Relaxed structures from a DFT study of the gas-phase oxidative addition Ir(Me-amd)(CO)2 + H2 → IrH2(Me-amd)(CO)2; Me-amd: N,N'-dimethylacetamidinate

They can include metastable forms and fragments. Learned potentials proposed many of the starting structures.

A free molecule (6 C, 11 H, 1 Ir, 2 N and 2 O atoms, singlet), relaxed in ωB97X-D3(BJ):
22
pbc="F F F"
Ir 1.563 -0.479 -0.426
C -0.409 -1.56 1.94
H 0.036 -2.564 1.872
H 0.031 -1.061 2.824
H -1.491 -1.686 2.119
N -0.148 -0.839 0.722
C -0.829 0.221 0.291
C -2.138 0.663 0.884
H -2.611 1.453 0.289
H -1.974 1.046 1.903
H -2.832 -0.188 0.953
N -0.163 0.802 -0.684
C -0.52 1.991 -1.41
H -1.57 2.285 -1.254
H 0.119 2.842 -1.114
H -0.376 1.831 -2.492
C 1.011 -1.86 -1.723
O 0.719 -2.702 -2.428
C 3.04 0.178 -1.37
O 3.95 0.609 -1.91
H 2.58 -1.504 0.25
H 2.013 0.522 0.763
